Relaxed structures from a DFT study of Pd on Pt's site in free-standing monolayer 1T-PtSe2

They can include metastable forms and reference structures, such as a clean host or a free molecule. Learned potentials proposed many of the starting structures, and made any amorphous part.

A slab (PdPt24Se50, charge +2), relaxed in r2SCAN+rVV10:
75
Lattice="18.4222 0 0 -9.2111 15.9541 0 0 0 19" pbc="T T F"
Se 1.841 1.065 8.166
Se 5.521 1.059 8.169
Se 9.212 1.057 8.169
Se 12.903 1.059 8.168
Se 16.584 1.064 8.165
Se 7.369 4.248 8.164
Se 11.055 4.248 8.164
Se 0.001 4.257 8.167
Se 3.683 4.251 8.167
Se 14.741 4.251 8.165
Se -1.84 7.446 8.169
Se 1.842 7.446 8.17
Se 5.526 7.443 8.165
Se 9.212 7.443 8.161
Se 12.898 7.444 8.164
Se -3.683 10.636 8.169
Se 0.001 10.636 8.171
Se 3.685 10.636 8.169
Se 7.371 10.637 8.167
Se 11.053 10.638 8.167
Se -5.53 13.826 8.17
Se -1.844 13.824 8.17
Se 1.845 13.824 8.17
Se 5.532 13.825 8.169
Se 9.212 13.827 8.169
Pt -1.838 3.186 9.497
Pt 1.84 3.187 9.499
Pt 5.525 3.185 9.497
Pt 9.212 3.184 9.496
Pt 12.899 3.185 9.496
Pt -3.683 6.376 9.496
Pt 0.001 6.381 9.501
Pt 3.685 6.377 9.498
Pt 7.37 6.375 9.492
Pt 11.054 6.375 9.492
Pt -1.841 9.571 9.501
Pt 1.843 9.571 9.502
Pt 5.528 9.569 9.497
Pt 9.212 9.566 9.495
Pt 12.896 9.569 9.496
Pt -3.686 12.76 9.5
Pt 0.001 12.762 9.501
Pt 3.688 12.76 9.5
Pt 7.373 12.76 9.503
Pt 11.051 12.761 9.503
Pt -1.846 15.95 9.499
Pt 1.848 15.95 9.499
Pt 5.536 15.949 9.5
Pd -9.21 15.951 9.503
Pt -5.535 15.95 9.501
Se 0.001 2.123 10.835
Se 3.682 2.122 10.831
Se 7.368 2.122 10.828
Se 11.056 2.122 10.827
Se 14.742 2.121 10.83
Se -1.841 5.311 10.829
Se 1.842 5.312 10.83
Se 5.528 5.311 10.826
Se 9.212 5.311 10.823
Se 12.896 5.311 10.825
Se -3.685 8.502 10.827
Se 0.001 8.505 10.833
Se 3.687 8.502 10.828
Se 7.37 8.499 10.824
Se 11.054 8.5 10.824
Se -5.528 11.693 10.831
Se -1.842 11.696 10.831
Se 1.844 11.697 10.832
Se 5.529 11.692 10.831
Se 9.212 11.688 10.833
Se -7.369 14.882 10.839
Se -3.689 14.885 10.831
Se 0.001 14.889 10.829
Se 3.691 14.886 10.83
Se 7.371 14.881 10.838

A slab (PdPt24Se50, charge +2, net moment 2 μB), relaxed in r2SCAN+rVV10:
75
Lattice="18.4222 0 0 -9.2111 15.9541 0 0 0 19" pbc="T T F"
Se 1.838 1.067 8.165
Se 5.518 1.062 8.168
Se 9.211 1.059 8.167
Se 12.902 1.061 8.167
Se 16.581 1.065 8.164
Se 0 4.259 8.166
Se 3.683 4.254 8.165
Se 7.369 4.251 8.163
Se 11.055 4.251 8.164
Se 14.74 4.253 8.165
Se -1.841 7.448 8.17
Se 1.841 7.448 8.17
Se 5.526 7.445 8.165
Se 9.212 7.445 8.161
Se 12.898 7.447 8.166
Se -3.685 10.64 8.169
Se -0.001 10.638 8.17
Se 3.683 10.637 8.169
Se 7.369 10.638 8.166
Se 11.052 10.641 8.168
Se -5.534 13.83 8.17
Se -1.846 13.827 8.168
Se 1.843 13.825 8.169
Se 5.528 13.826 8.169
Se 9.208 13.827 8.167
Pd -0.002 0.001 9.502
Pt 3.674 0.003 9.501
Pt 7.363 0.001 9.497
Pt 11.057 0 9.498
Pt 14.745 -0.001 9.499
Pt -1.839 3.189 9.496
Pt 1.84 3.192 9.497
Pt 5.525 3.191 9.496
Pt 9.212 3.189 9.494
Pt 12.898 3.189 9.496
Pt -3.683 6.381 9.497
Pt 0 6.384 9.5
Pt 3.684 6.382 9.497
Pt 7.37 6.38 9.492
Pt 11.054 6.38 9.492
Pt -5.528 9.575 9.497
Pt -1.844 9.575 9.501
Pt 1.84 9.575 9.501
Pt 5.526 9.573 9.497
Pt 9.211 9.571 9.495
Pt -3.69 12.767 9.5
Pt -0.002 12.766 9.499
Pt 3.684 12.764 9.501
Pt 7.37 12.763 9.501
Pt 11.048 12.767 9.503
Se 0.001 2.129 10.833
Se 3.682 2.132 10.831
Se 7.368 2.13 10.826
Se 11.055 2.128 10.826
Se 14.741 2.127 10.829
Se -1.841 5.316 10.829
Se 1.841 5.318 10.829
Se 5.528 5.319 10.825
Se 9.212 5.317 10.822
Se 12.895 5.317 10.825
Se -3.687 8.509 10.828
Se -0.002 8.511 10.832
Se 3.684 8.51 10.828
Se 7.369 8.507 10.824
Se 11.052 8.507 10.824
Se -5.531 11.701 10.831
Se -1.846 11.704 10.831
Se 1.84 11.703 10.831
Se 5.527 11.7 10.83
Se 9.209 11.695 10.833
Se -7.372 14.89 10.839
Se -3.691 14.895 10.83
Se -0.002 14.896 10.827
Se 3.689 14.892 10.829
Se 7.369 14.887 10.837

A slab (PdPt24Se50, charge +1, net moment 1 μB), relaxed in r2SCAN+rVV10:
75
Lattice="18.4222 0 0 -9.2111 15.9541 0 0 0 19" pbc="T T F"
Se 1.838 1.071 8.17
Se 5.517 1.065 8.173
Se 9.209 1.062 8.171
Se 12.901 1.065 8.169
Se 16.581 1.069 8.165
Se 0 4.263 8.168
Se 3.682 4.258 8.17
Se 7.367 4.254 8.169
Se 11.054 4.254 8.168
Se 14.74 4.257 8.168
Se 5.525 7.448 8.17
Se 9.211 7.446 8.168
Se 12.896 7.449 8.17
Se -1.843 7.452 8.172
Se 1.841 7.452 8.172
Se -3.687 10.642 8.173
Se -0.002 10.642 8.173
Se 3.683 10.64 8.172
Se 7.369 10.64 8.17
Se 11.05 10.643 8.173
Se -5.534 13.831 8.175
Se -1.847 13.83 8.173
Se 1.842 13.829 8.171
Se 5.528 13.829 8.169
Se 9.208 13.831 8.172
Pd 0 0 9.501
Pt 3.676 0.001 9.503
Pt 7.364 0 9.499
Pt 11.058 0 9.497
Pt 14.747 -0.001 9.495
Pt -1.838 3.19 9.494
Pt 1.841 3.192 9.497
Pt 5.525 3.191 9.497
Pt 9.212 3.188 9.496
Pt 12.9 3.19 9.495
Pt -3.683 6.381 9.497
Pt 0 6.385 9.498
Pt 3.684 6.382 9.497
Pt 7.37 6.379 9.494
Pt 11.055 6.379 9.495
Pt -5.528 9.574 9.499
Pt -1.843 9.575 9.5
Pt 1.842 9.576 9.501
Pt 5.527 9.572 9.498
Pt 9.211 9.57 9.497
Pt -3.688 12.765 9.502
Pt 0 12.766 9.499
Pt 3.687 12.764 9.499
Pt 7.37 12.762 9.5
Pt 11.049 12.765 9.505
Se 0.003 2.125 10.827
Se 3.683 2.127 10.828
Se 7.369 2.126 10.824
Se 11.059 2.125 10.823
Se 14.745 2.123 10.823
Se -1.838 5.313 10.823
Se 1.843 5.315 10.825
Se 5.529 5.315 10.823
Se 9.214 5.313 10.821
Se 12.899 5.313 10.823
Se -3.684 8.506 10.825
Se 0.001 8.508 10.827
Se 3.686 8.507 10.825
Se 7.371 8.502 10.822
Se 11.054 8.503 10.823
Se -5.528 11.697 10.829
Se -1.842 11.7 10.827
Se 1.844 11.701 10.827
Se 5.529 11.696 10.826
Se 9.21 11.691 10.829
Se -7.37 14.885 10.835
Se -3.688 14.89 10.828
Se 0.002 14.892 10.824
Se 3.693 14.89 10.824
Se 7.372 14.883 10.83

A slab (PdPt24Se50), relaxed in r2SCAN+rVV10:
75
Lattice="18.4222 0 0 -9.2111 15.9541 0 0 0 19" pbc="T T F"
Se 1.843 1.064 8.176
Se 5.525 1.063 8.176
Se 9.211 1.063 8.176
Se 12.898 1.063 8.175
Se 16.58 1.065 8.175
Se 0 4.254 8.176
Se 3.684 4.252 8.176
Se 7.369 4.254 8.176
Se 11.054 4.254 8.175
Se 14.74 4.252 8.175
Se -1.842 7.445 8.175
Se 1.842 7.445 8.175
Se 5.526 7.445 8.176
Se 9.211 7.446 8.175
Se 12.896 7.446 8.176
Se -3.685 10.637 8.175
Se 0 10.636 8.175
Se 3.684 10.636 8.174
Se 7.37 10.638 8.174
Se 11.053 10.639 8.175
Se -5.526 13.827 8.176
Se -1.843 13.827 8.176
Se 1.842 13.827 8.175
Se 5.527 13.827 8.174
Se 9.212 13.828 8.174
Pd 0 0 9.501
Pt 3.682 0 9.501
Pt 7.368 0 9.5
Pt 11.055 0 9.499
Pt 14.74 0 9.499
Pt -1.841 3.189 9.501
Pt 1.842 3.189 9.501
Pt 5.527 3.191 9.5
Pt 9.211 3.19 9.5
Pt 12.896 3.191 9.499
Pt -3.684 6.38 9.499
Pt 0 6.381 9.499
Pt 3.684 6.38 9.5
Pt 7.369 6.382 9.499
Pt 11.054 6.382 9.5
Pt -5.527 9.574 9.499
Pt -1.842 9.572 9.499
Pt 1.843 9.572 9.499
Pt 5.528 9.574 9.499
Pt 9.211 9.573 9.499
Pt -7.37 12.766 9.5
Pt -3.684 12.763 9.5
Pt 0 12.763 9.499
Pt 3.685 12.763 9.498
Pt 7.37 12.765 9.498
Se 0 2.128 10.826
Se 3.685 2.127 10.825
Se 7.369 2.127 10.824
Se 11.054 2.127 10.824
Se 14.738 2.127 10.824
Se -1.841 5.317 10.824
Se 1.841 5.316 10.824
Se 5.527 5.318 10.824
Se 9.211 5.318 10.824
Se 12.896 5.318 10.824
Se -3.685 8.509 10.823
Se 0 8.509 10.823
Se 3.685 8.509 10.823
Se 7.369 8.51 10.823
Se 11.053 8.51 10.824
Se -5.528 11.702 10.824
Se -1.842 11.699 10.824
Se 1.843 11.7 10.823
Se 5.528 11.702 10.822
Se 9.211 11.7 10.824
Se -7.369 14.891 10.826
Se -3.686 14.89 10.824
Se 0.001 14.891 10.823
Se 3.687 14.89 10.823
Se 7.368 14.89 10.825

A slab (PdPt24Se50), relaxed in HSE06:
75
Lattice="18.4601 0 0 -9.23 15.9869 0 0 0 19" pbc="T T F"
Se 1.846 1.066 8.198
Se 5.536 1.066 8.198
Se 9.23 1.065 8.199
Se 12.924 1.066 8.198
Se 16.615 1.066 8.197
Se 0 4.264 8.197
Se 3.692 4.262 8.198
Se 7.384 4.263 8.199
Se 11.076 4.263 8.198
Se 14.769 4.262 8.198
Se -1.846 7.461 8.198
Se 1.846 7.461 8.198
Se 5.538 7.461 8.199
Se 9.23 7.461 8.198
Se 12.922 7.461 8.199
Se -3.692 10.658 8.198
Se 0 10.658 8.199
Se 3.692 10.658 8.198
Se 7.385 10.659 8.197
Se 11.075 10.66 8.198
Se -5.537 13.855 8.198
Se -1.846 13.855 8.199
Se 1.846 13.855 8.198
Se 5.538 13.855 8.197
Se 9.231 13.856 8.197
Pd 0 0 9.498
Pt 3.69 0 9.5
Pt 7.383 0 9.501
Pt 11.078 0 9.501
Pt 14.77 0 9.499
Pt -1.845 3.196 9.499
Pt 1.845 3.196 9.5
Pt 5.538 3.197 9.501
Pt 9.23 3.197 9.501
Pt 12.922 3.197 9.5
Pt -3.691 6.394 9.5
Pt 0 6.395 9.5
Pt 3.691 6.394 9.5
Pt 7.384 6.395 9.501
Pt 11.076 6.395 9.501
Pt -5.539 9.593 9.5
Pt -1.846 9.592 9.501
Pt 1.846 9.592 9.501
Pt 5.539 9.593 9.5
Pt 9.23 9.592 9.5
Pt -7.385 12.791 9.5
Pt -3.692 12.79 9.501
Pt 0 12.79 9.501
Pt 3.692 12.79 9.5
Pt 7.385 12.791 9.499
Se 0 2.131 10.801
Se 3.692 2.132 10.803
Se 7.384 2.132 10.803
Se 11.077 2.132 10.803
Se 14.769 2.131 10.802
Se -1.845 5.327 10.802
Se 1.845 5.327 10.802
Se 5.538 5.329 10.803
Se 9.23 5.329 10.803
Se 12.922 5.329 10.803
Se -3.693 8.526 10.802
Se 0 8.526 10.803
Se 3.693 8.526 10.802
Se 7.384 8.527 10.803
Se 11.076 8.527 10.803
Se -5.539 11.726 10.803
Se -1.846 11.724 10.803
Se 1.847 11.724 10.803
Se 5.54 11.726 10.802
Se 9.23 11.724 10.802
Se -7.385 14.922 10.801
Se -3.694 14.921 10.803
Se 0 14.922 10.803
Se 3.695 14.921 10.802
Se 7.385 14.921 10.8

A slab (PdPt24Se50, charge -1, net moment 1 μB), relaxed in r2SCAN+rVV10:
75
Lattice="18.4222 0 0 -9.2111 15.9541 0 0 0 19" pbc="T T F"
Se 16.469 1.128 8.089
Se 1.86 1.049 8.192
Se 5.526 1.067 8.18
Se 9.212 1.075 8.168
Se 12.888 1.071 8.163
Se 0.001 4.248 8.171
Se 3.689 4.25 8.18
Se 7.365 4.257 8.186
Se 11.045 4.26 8.176
Se 14.728 4.258 8.164
Se -1.847 7.444 8.173
Se 1.846 7.441 8.17
Se 5.529 7.444 8.18
Se 9.207 7.447 8.186
Se 12.886 7.439 8.168
Se -3.686 10.634 8.183
Se 0.002 10.635 8.168
Se 3.69 10.635 8.17
Se 7.375 10.635 8.18
Se 11.051 10.635 8.181
Se -5.524 13.825 8.196
Se -1.841 13.83 8.183
Se 1.841 13.832 8.173
Se 5.533 13.829 8.172
Se 9.232 13.819 8.192
Pd 0.001 0 9.499
Pt 7.376 -0.001 9.505
Pt 11.048 0.001 9.497
Pt 14.734 0.007 9.483
Pt 1.839 3.185 9.5
Pt 5.524 3.188 9.51
Pt 9.209 3.193 9.504
Pt 12.892 3.193 9.492
Pt 16.572 3.192 9.483
Pt -3.688 6.387 9.498
Pt -0.001 6.378 9.492
Pt 3.683 6.379 9.501
Pt 7.367 6.383 9.51
Pt 11.051 6.383 9.505
Pt -5.522 9.568 9.505
Pt -1.839 9.571 9.498
Pt 1.845 9.571 9.493
Pt 5.529 9.575 9.501
Pt 9.212 9.576 9.51
Pt -7.361 12.763 9.518
Pt -3.68 12.761 9.51
Pt 0.003 12.762 9.498
Pt 3.688 12.766 9.492
Pt 7.373 12.769 9.5
Pt -5.521 15.948 9.517
Se -0.021 2.133 10.806
Se 3.679 2.125 10.829
Se 7.37 2.122 10.829
Se 11.053 2.125 10.82
Se 14.736 2.129 10.805
Se -1.838 5.319 10.822
Se 1.837 5.319 10.821
Se 5.522 5.319 10.832
Se 9.21 5.319 10.834
Se 12.898 5.32 10.82
Se -3.674 8.515 10.835
Se 0.005 8.507 10.817
Se 3.682 8.51 10.823
Se 7.366 8.513 10.833
Se 11.059 8.51 10.83
Se -5.516 11.696 10.838
Se -1.833 11.695 10.827
Se 1.847 11.697 10.817
Se 5.523 11.704 10.822
Se 9.211 11.706 10.83
Se -3.676 14.884 10.838
Se 0 14.879 10.834
Se 3.686 14.888 10.821
Se 7.354 14.906 10.807
Se -7.258 14.827 10.911

A slab (PdPt24Se50, charge -2), relaxed in r2SCAN+rVV10:
75
Lattice="18.4222 0 0 -9.2111 15.9541 0 0 0 19" pbc="T T F"
Se 16.334 1.206 7.976
Se 12.884 1.077 8.14
Se 14.72 4.258 8.139
Se 1.858 1.023 8.221
Se 5.522 1.065 8.186
Se 9.216 1.088 8.15
Se 0.003 4.241 8.16
Se 3.691 4.245 8.182
Se 7.359 4.259 8.19
Se 11.035 4.265 8.164
Se -1.851 7.445 8.165
Se 1.849 7.437 8.16
Se 5.531 7.443 8.178
Se 12.877 7.429 8.15
Se 9.203 7.453 8.19
Se -3.687 10.633 8.193
Se 0.003 10.634 8.159
Se 3.695 10.634 8.16
Se 7.381 10.636 8.183
Se 11.05 10.64 8.187
Se -5.521 13.823 8.222
Se -1.841 13.831 8.193
Se 1.839 13.836 8.166
Se 5.54 13.832 8.162
Se 9.253 13.833 8.223
Pd -0.001 0.001 9.501
Pt 11.038 0.002 9.488
Pt 14.728 0.015 9.456
Pt 1.834 3.176 9.498
Pt 5.521 3.184 9.517
Pt 9.205 3.194 9.501
Pt 12.888 3.196 9.472
Pt 16.562 3.192 9.455
Pt -3.693 6.395 9.488
Pt -0.002 6.373 9.478
Pt 3.682 6.376 9.498
Pt 7.364 6.385 9.513
Pt 11.048 6.386 9.501
Pt -5.517 9.56 9.509
Pt -1.836 9.568 9.495
Pt 1.848 9.57 9.483
Pt 5.53 9.578 9.498
Pt 9.214 9.581 9.519
Pt -7.35 12.762 9.544
Pt -3.676 12.759 9.526
Pt 0.007 12.76 9.495
Pt 3.691 12.77 9.479
Pt 7.378 12.778 9.5
Pt -5.516 15.939 9.543
Pt -1.826 15.952 9.509
Se -0.041 2.122 10.777
Se 3.672 2.123 10.836
Se 7.373 2.119 10.831
Se 11.052 2.123 10.804
Se 14.732 2.131 10.777
Se -1.838 5.315 10.811
Se 1.831 5.319 10.814
Se 5.517 5.32 10.836
Se 9.209 5.32 10.837
Se 12.899 5.321 10.804
Se -3.664 8.525 10.846
Se 0.01 8.502 10.806
Se 3.681 8.511 10.817
Se 7.363 8.516 10.836
Se 11.064 8.509 10.831
Se -1.823 11.689 10.832
Se 1.853 11.695 10.806
Se 5.52 11.709 10.815
Se 9.209 11.713 10.838
Se -0.004 14.865 10.846
Se 3.689 14.889 10.811
Se 7.353 14.93 10.779
Se -5.507 11.696 10.859
Se -3.672 14.877 10.858
Se -7.122 14.749 11.024

A slab (PdPt24Se50, charge -2, net moment 2 μB), relaxed in r2SCAN+rVV10:
75
Lattice="18.4222 0 0 -9.2111 15.9541 0 0 0 19" pbc="T T F"
Se 1.897 1.097 8.146
Se 9.209 13.765 8.15
Se 5.523 1.072 8.167
Se 9.211 1.08 8.155
Se 12.899 1.072 8.173
Se 16.52 1.097 8.151
Se -0.002 4.25 8.182
Se 3.687 4.248 8.169
Se 14.733 4.248 8.173
Se 7.368 4.255 8.173
Se 11.055 4.254 8.176
Se -1.85 7.445 8.178
Se 1.847 7.445 8.178
Se 5.54 7.438 8.156
Se 9.211 7.448 8.175
Se 12.88 7.437 8.157
Se -3.689 10.631 8.176
Se 0 10.636 8.169
Se 3.687 10.632 8.179
Se 7.376 10.636 8.173
Se 11.044 10.635 8.17
Se -5.531 13.829 8.177
Se -1.841 13.833 8.175
Se 1.839 13.833 8.179
Se 5.53 13.831 8.184
Pd -0.002 0 9.502
Pt 3.682 0.001 9.496
Pt 7.379 0 9.496
Pt 11.042 0.001 9.5
Pt 14.738 0.001 9.503
Pt -1.842 3.19 9.502
Pt 1.84 3.19 9.498
Pt 5.524 3.191 9.498
Pt 9.21 3.191 9.498
Pt 12.897 3.191 9.503
Pt -3.691 6.392 9.5
Pt -0.001 6.381 9.497
Pt 3.689 6.392 9.499
Pt 7.368 6.383 9.498
Pt 11.052 6.383 9.499
Pt -5.522 9.564 9.498
Pt -1.843 9.573 9.498
Pt 1.841 9.573 9.5
Pt 5.52 9.564 9.5
Pt 9.21 9.576 9.501
Pt -7.371 12.766 9.498
Pt -3.688 12.765 9.495
Pt -0.001 12.764 9.498
Pt 3.685 12.765 9.499
Pt 7.369 12.767 9.501
Se 3.679 2.126 10.814
Se 7.37 2.122 10.818
Se 11.049 2.123 10.821
Se 14.74 2.127 10.822
Se 0 2.19 10.85
Se -1.835 5.321 10.829
Se 1.833 5.319 10.827
Se 5.522 5.323 10.818
Se 9.21 5.319 10.828
Se 12.898 5.325 10.822
Se -3.671 8.519 10.842
Se -0.002 8.508 10.823
Se 3.67 8.518 10.842
Se 7.362 8.51 10.821
Se 11.059 8.51 10.82
Se -5.523 11.708 10.826
Se -1.845 11.702 10.821
Se 1.841 11.701 10.824
Se 5.521 11.707 10.829
Se 9.211 11.706 10.818
Se -3.689 14.884 10.824
Se -0.002 14.875 10.84
Se 3.685 14.884 10.83
Se -7.309 14.857 10.851
Se 7.311 14.859 10.854

A slab (PdPt24Se50), relaxed in HSE06:
75
Lattice="18.4601 0 0 -9.23 15.9869 0 0 0 19" pbc="T T F"
Se 1.847 1.064 8.201
Se 5.535 1.065 8.203
Se 9.229 1.066 8.2
Se 12.923 1.067 8.194
Se 16.618 1.064 8.193
Se 0.002 4.263 8.194
Se 3.693 4.261 8.2
Se 7.383 4.263 8.203
Se 11.074 4.264 8.2
Se 14.767 4.263 8.194
Se -1.847 7.46 8.196
Se 1.847 7.46 8.196
Se 5.539 7.46 8.201
Se 9.23 7.461 8.203
Se 12.921 7.462 8.2
Se -3.694 10.659 8.2
Se 0 10.658 8.196
Se 3.693 10.657 8.196
Se 7.387 10.658 8.2
Se 11.075 10.661 8.203
Se -5.539 13.856 8.203
Se -1.848 13.856 8.2
Se 1.846 13.856 8.196
Se 5.54 13.854 8.194
Se 9.233 13.855 8.2
Pd 0.001 -0.001 9.5
Pt 3.69 0 9.506
Pt 7.383 0 9.503
Pt 11.077 0 9.499
Pt 14.77 0 9.495
Pt -1.845 3.196 9.495
Pt 1.845 3.196 9.5
Pt 5.537 3.197 9.505
Pt 9.23 3.197 9.504
Pt 12.922 3.197 9.498
Pt -3.691 6.394 9.499
Pt 0 6.394 9.497
Pt 3.691 6.393 9.501
Pt 7.384 6.395 9.505
Pt 11.076 6.395 9.504
Pt -5.539 9.594 9.503
Pt -1.846 9.592 9.499
Pt 1.847 9.592 9.498
Pt 5.539 9.594 9.501
Pt 9.23 9.593 9.505
Pt -7.385 12.792 9.506
Pt -3.692 12.79 9.504
Pt 0 12.79 9.499
Pt 3.693 12.79 9.497
Pt 7.385 12.791 9.5
Se -0.002 2.131 10.799
Se 3.69 2.132 10.807
Se 7.384 2.131 10.807
Se 11.078 2.131 10.803
Se 14.769 2.131 10.798
Se -1.844 5.326 10.799
Se 1.843 5.328 10.802
Se 5.537 5.329 10.806
Se 9.23 5.329 10.807
Se 12.924 5.328 10.803
Se -3.691 8.525 10.802
Se 0 8.526 10.8
Se 3.692 8.527 10.802
Se 7.383 8.527 10.807
Se 11.077 8.527 10.807
Se -5.538 11.725 10.807
Se -1.844 11.723 10.803
Se 1.847 11.724 10.8
Se 5.538 11.727 10.802
Se 9.228 11.725 10.807
Se -7.388 14.923 10.807
Se -3.693 14.92 10.807
Se 0.002 14.921 10.802
Se 3.696 14.921 10.799
Se 7.383 14.923 10.799

A slab (PdPt24Se50, charge -1, net moment 1 μB), relaxed in HSE06:
75
Lattice="18.4601 0 0 -9.23 15.9869 0 0 0 19" pbc="T T F"
Se 16.474 1.146 8.087
Se 1.866 1.043 8.226
Se 5.541 1.072 8.203
Se 9.229 1.077 8.193
Se 12.902 1.075 8.181
Se 0.002 4.256 8.19
Se 3.698 4.257 8.203
Se 7.38 4.266 8.211
Se 11.062 4.271 8.198
Se 14.751 4.276 8.181
Se -1.852 7.458 8.19
Se 1.852 7.455 8.187
Se 5.542 7.458 8.202
Se 9.225 7.463 8.211
Se 12.912 7.456 8.193
Se -3.694 10.656 8.202
Se 0.002 10.657 8.185
Se 3.699 10.656 8.187
Se 7.392 10.656 8.203
Se 11.073 10.652 8.203
Se 9.26 13.849 8.226
Se -5.534 13.853 8.226
Se -1.846 13.858 8.202
Se 1.845 13.861 8.19
Se 5.545 13.857 8.19
Pd 0 0 9.5
Pt 11.071 0.002 9.496
Pt 14.756 0.01 9.474
Pt 1.842 3.19 9.5
Pt 5.535 3.195 9.513
Pt 9.226 3.199 9.507
Pt 12.915 3.201 9.488
Pt 16.6 3.203 9.474
Pt -3.696 6.398 9.496
Pt 0 6.391 9.487
Pt 3.69 6.391 9.5
Pt 7.381 6.396 9.513
Pt 11.072 6.397 9.507
Pt -5.534 9.589 9.504
Pt -1.842 9.59 9.493
Pt 1.849 9.59 9.487
Pt 5.54 9.595 9.5
Pt 9.231 9.596 9.513
Pt -7.369 12.784 9.526
Pt -3.685 12.785 9.512
Pt 0.004 12.787 9.493
Pt 3.695 12.792 9.487
Pt 7.389 12.797 9.5
Pt -5.526 15.977 9.526
Pt -1.841 15.985 9.504
Se -0.029 2.137 10.774
Se 3.685 2.13 10.81
Se 7.385 2.125 10.81
Se 11.076 2.129 10.799
Se 14.764 2.134 10.774
Se -1.842 5.334 10.797
Se 1.838 5.331 10.797
Se 5.531 5.331 10.813
Se 9.228 5.33 10.815
Se 12.924 5.33 10.799
Se -3.681 8.531 10.807
Se 0.005 8.524 10.79
Se 3.688 8.529 10.798
Se 7.379 8.532 10.813
Se 11.082 8.529 10.81
Se -5.52 11.711 10.819
Se -1.832 11.716 10.802
Se 1.85 11.72 10.79
Se 5.532 11.729 10.797
Se 9.228 11.731 10.81
Se -3.672 14.912 10.819
Se 0.001 14.909 10.808
Se 3.689 14.915 10.798
Se 7.364 14.944 10.774
Se -7.245 14.841 10.913

A slab (PdPt24Se50, charge -1, net moment 1 μB), relaxed in HSE06:
75
Lattice="18.4601 0 0 -9.23 15.9869 0 0 0 19" pbc="T T F"
Se 16.473 1.147 8.084
Se 1.865 1.042 8.227
Se 5.541 1.071 8.203
Se 9.228 1.078 8.192
Se 12.901 1.075 8.179
Se 0.002 4.255 8.188
Se 3.698 4.257 8.203
Se 7.38 4.267 8.211
Se 11.061 4.272 8.197
Se 14.75 4.277 8.179
Se -1.852 7.458 8.188
Se 1.852 7.455 8.186
Se 5.542 7.458 8.202
Se 9.225 7.463 8.211
Se 12.911 7.456 8.192
Se -3.694 10.657 8.201
Se 0.003 10.657 8.183
Se 3.7 10.656 8.186
Se 7.392 10.656 8.203
Se 11.072 10.653 8.204
Se -5.533 13.853 8.228
Se -1.846 13.858 8.201
Se 1.845 13.862 8.188
Se 5.546 13.857 8.189
Se 9.26 13.851 8.228
Pd 0 0 9.5
Pt 11.071 0.002 9.494
Pt 14.756 0.01 9.472
Pt 1.841 3.189 9.499
Pt 5.535 3.195 9.513
Pt 9.226 3.2 9.507
Pt 12.915 3.202 9.486
Pt 16.599 3.203 9.472
Pt 0 6.39 9.485
Pt 3.69 6.391 9.499
Pt 7.381 6.397 9.513
Pt 11.072 6.397 9.507
Pt 14.764 6.398 9.494
Pt -5.534 9.588 9.504
Pt -1.842 9.589 9.492
Pt 1.849 9.59 9.486
Pt 5.54 9.596 9.499
Pt 9.231 9.596 9.514
Pt -7.369 12.784 9.528
Pt -3.685 12.785 9.512
Pt 0.004 12.787 9.492
Pt 3.696 12.792 9.485
Pt 7.389 12.798 9.5
Pt -5.525 15.977 9.528
Pt -1.841 15.985 9.504
Se -0.03 2.136 10.772
Se 3.685 2.13 10.811
Se 7.385 2.125 10.811
Se 11.076 2.129 10.797
Se 14.763 2.134 10.772
Se -1.842 5.334 10.795
Se 1.838 5.331 10.796
Se 5.53 5.331 10.813
Se 9.228 5.33 10.815
Se 12.924 5.33 10.797
Se -3.681 8.531 10.807
Se 0.005 8.524 10.788
Se 3.688 8.529 10.797
Se 7.378 8.532 10.813
Se 11.082 8.529 10.811
Se -5.519 11.71 10.82
Se -1.831 11.715 10.801
Se 1.851 11.72 10.788
Se 5.532 11.73 10.796
Se 9.228 11.731 10.811
Se -3.671 14.912 10.82
Se 0.002 14.909 10.806
Se 3.689 14.915 10.796
Se 7.364 14.945 10.773
Se -7.242 14.84 10.916

A slab (PdPt24Se50, charge -2), relaxed in HSE06:
75
Lattice="18.4601 0 0 -9.23 15.9869 0 0 0 19" pbc="T T F"
Se 16.244 1.28 7.896
Se 12.877 1.084 8.143
Se 14.73 4.294 8.143
Se 5.537 1.072 8.222
Se 9.228 1.091 8.18
Se 0.008 4.247 8.168
Se 3.703 4.249 8.212
Se 7.369 4.269 8.224
Se 11.038 4.285 8.185
Se 12.899 7.45 8.18
Se -1.858 7.459 8.178
Se 1.858 7.45 8.174
Se 5.545 7.457 8.206
Se 9.217 7.471 8.224
Se -3.695 10.659 8.219
Se 0.005 10.655 8.173
Se 3.707 10.653 8.173
Se 7.402 10.655 8.212
Se 11.07 10.656 8.222
Se -1.848 13.857 8.219
Se 1.841 13.866 8.177
Se 5.556 13.857 8.168
Se 1.878 1.002 8.278
Se -5.524 13.847 8.281
Se 9.301 13.859 8.278
Pt 14.735 0.027 9.416
Pt 16.575 3.213 9.416
Pd 0.001 0 9.499
Pt 11.062 0.005 9.484
Pt 1.834 3.176 9.5
Pt 5.529 3.191 9.533
Pt 9.219 3.203 9.508
Pt 12.903 3.208 9.453
Pt -0.001 6.384 9.465
Pt 3.688 6.388 9.499
Pt 7.376 6.399 9.525
Pt 11.066 6.402 9.508
Pt 14.757 6.404 9.484
Pt -5.527 9.583 9.515
Pt -1.836 9.585 9.49
Pt 1.854 9.588 9.473
Pt 5.542 9.599 9.499
Pt 9.231 9.603 9.533
Pt -3.673 12.779 9.546
Pt 0.011 12.784 9.49
Pt 3.701 12.796 9.465
Pt 7.397 12.811 9.499
Pt -1.832 15.982 9.515
Pt -7.345 12.774 9.584
Pt -5.505 15.96 9.584
Se -0.071 2.127 10.721
Se 14.754 2.14 10.719
Se 7.353 14.985 10.721
Se 3.675 2.13 10.831
Se 7.389 2.121 10.821
Se 11.078 2.13 10.78
Se -1.84 5.331 10.778
Se 1.828 5.332 10.786
Se 5.523 5.335 10.825
Se 9.225 5.332 10.825
Se 12.925 5.328 10.78
Se -3.669 8.537 10.819
Se 0.013 8.516 10.774
Se 3.685 8.53 10.792
Se 7.372 8.537 10.825
Se 11.088 8.527 10.821
Se -1.808 11.702 10.814
Se 1.861 11.718 10.774
Se 5.527 11.738 10.786
Se 9.222 11.739 10.831
Se 0.002 14.896 10.819
Se 3.693 14.915 10.778
Se -5.5 11.693 10.856
Se -3.646 14.903 10.856
Se -7.014 14.708 11.104
